Relaxed structures: BaPbPBr

In BaPbPBr, every Ba atom was replaced by Ca or Sr. Each began in the structure of BaPbPBr, and the atoms and the lattice relaxed within its symmetry.

BaPbPBr (Pmm2), relaxed in PBEsol (GPAW):
{"group": "Pmm2", "cell": {"a": 4.245, "b": 5.267, "c": 7.649}, "sites": [["Ba", "1d", 0.5, 0.5, 0.1062], ["Br", "1b", 0, 0.5, 0.8109], ["P", "1c", 0.5, 0, 0.3136], ["Pb", "1a", 0, 0, 0.5331]]}

BaPbPBr (Pmm2), relaxed in AM05 (VASP):
{"group": "Pmm2", "cell": {"a": 4.271, "b": 5.207, "c": 7.986}, "sites": [["Ba", "1d", 0.5, 0.5, 0.1055], ["Br", "1b", 0, 0.5, 0.8262], ["P", "1c", 0.5, 0, 0.3118], ["Pb", "1a", 0, 0, 0.5204]]}

BaPbPBr (Pmm2), relaxed in LAK (VASP):
{"group": "Pmm2", "cell": {"a": 4.349, "b": 5.293, "c": 7.967}, "sites": [["Ba", "1d", 0.5, 0.5, 0.1048], ["Br", "1b", 0, 0.5, 0.8187], ["P", "1c", 0.5, 0, 0.3134], ["Pb", "1a", 0, 0, 0.5269]]}

CaPbPBr (Pmm2), unstable to distortion according to a learned potential, relaxed in PBEsol (GPAW):
{"group": "Pmm2", "cell": {"a": 4.084, "b": 4.656, "c": 7.776}, "sites": [["Br", "1b", 0, 0.5, 0.8551], ["Ca", "1d", 0.5, 0.5, 0.0997], ["P", "1c", 0.5, 0, 0.2943], ["Pb", "1a", 0, 0, 0.5147]]}

CaPbPBr (Pmm2), unstable to distortion according to a learned potential, relaxed in AM05 (VASP):
{"group": "Pmm2", "cell": {"a": 4.111, "b": 4.681, "c": 8.019}, "sites": [["Br", "1b", 0, 0.5, 0.8662], ["Ca", "1d", 0.5, 0.5, 0.101], ["P", "1c", 0.5, 0, 0.2922], ["Pb", "1a", 0, 0, 0.5044]]}

CaPbPBr (Pmm2), unstable to distortion according to a learned potential, relaxed in LAK (VASP):
{"group": "Pmm2", "cell": {"a": 4.186, "b": 4.684, "c": 8.01}, "sites": [["Br", "1b", 0, 0.5, 0.8645], ["Ca", "1d", 0.5, 0.5, 0.0989], ["P", "1c", 0.5, 0, 0.292], ["Pb", "1a", 0, 0, 0.5084]]}

SrPbPBr (Pmm2), unstable to distortion according to a learned potential, relaxed in PBEsol (GPAW):
{"group": "Pmm2", "cell": {"a": 4.168, "b": 4.925, "c": 7.793}, "sites": [["Br", "1b", 0, 0.5, 0.8359], ["P", "1c", 0.5, 0, 0.3046], ["Pb", "1a", 0, 0, 0.5218], ["Sr", "1d", 0.5, 0.5, 0.1016]]}

SrPbPBr (Pmm2), unstable to distortion according to a learned potential, relaxed in AM05 (VASP):
{"group": "Pmm2", "cell": {"a": 4.2, "b": 4.937, "c": 8.036}, "sites": [["Br", "1b", 0, 0.5, 0.847], ["P", "1c", 0.5, 0, 0.3027], ["Pb", "1a", 0, 0, 0.5118], ["Sr", "1d", 0.5, 0.5, 0.1023]]}

SrPbPBr (Pmm2), unstable to distortion according to a learned potential, relaxed in LAK (VASP):
{"group": "Pmm2", "cell": {"a": 4.276, "b": 4.967, "c": 8.035}, "sites": [["Br", "1b", 0, 0.5, 0.8433], ["P", "1c", 0.5, 0, 0.3033], ["Pb", "1a", 0, 0, 0.5164], ["Sr", "1d", 0.5, 0.5, 0.1008]]}

SrPbPBr (Pmm2), held on the lattice of BaPbPBr, relaxed in r2SCAN (VASP):
{"group": "Pmm2", "cell": {"a": 4.265, "b": 5.274, "c": 7.948}, "sites": [["Br", "1b", 0, 0.5, 0.8503], ["P", "1c", 0.5, 0, 0.2963], ["Pb", "1a", 0, 0, 0.5093], ["Sr", "1d", 0.5, 0.5, 0.1079]]}

SrPbPBr (Pmm2), held on the lattice of BaPbPBr, relaxed in PBEsol (GPAW):
{"group": "Pmm2", "cell": {"a": 4.244, "b": 5.266, "c": 7.65}, "sites": [["Br", "1b", 0, 0.5, 0.8408], ["P", "1c", 0.5, 0, 0.297], ["Pb", "1a", 0, 0, 0.518], ["Sr", "1d", 0.5, 0.5, 0.108]]}

SrPbPBr (Pmm2), held on the lattice of BaPbPBr, relaxed in AM05 (VASP):
{"group": "Pmm2", "cell": {"a": 4.271, "b": 5.206, "c": 7.986}, "sites": [["Br", "1b", 0, 0.5, 0.8549], ["P", "1c", 0.5, 0, 0.2961], ["Pb", "1a", 0, 0, 0.5053], ["Sr", "1d", 0.5, 0.5, 0.1075]]}

SrPbPBr (Pmm2), held on the lattice of BaPbPBr, relaxed in LAK (VASP):
{"group": "Pmm2", "cell": {"a": 4.349, "b": 5.293, "c": 7.968}, "sites": [["Br", "1b", 0, 0.5, 0.8496], ["P", "1c", 0.5, 0, 0.2963], ["Pb", "1a", 0, 0, 0.5113], ["Sr", "1d", 0.5, 0.5, 0.1066]]}
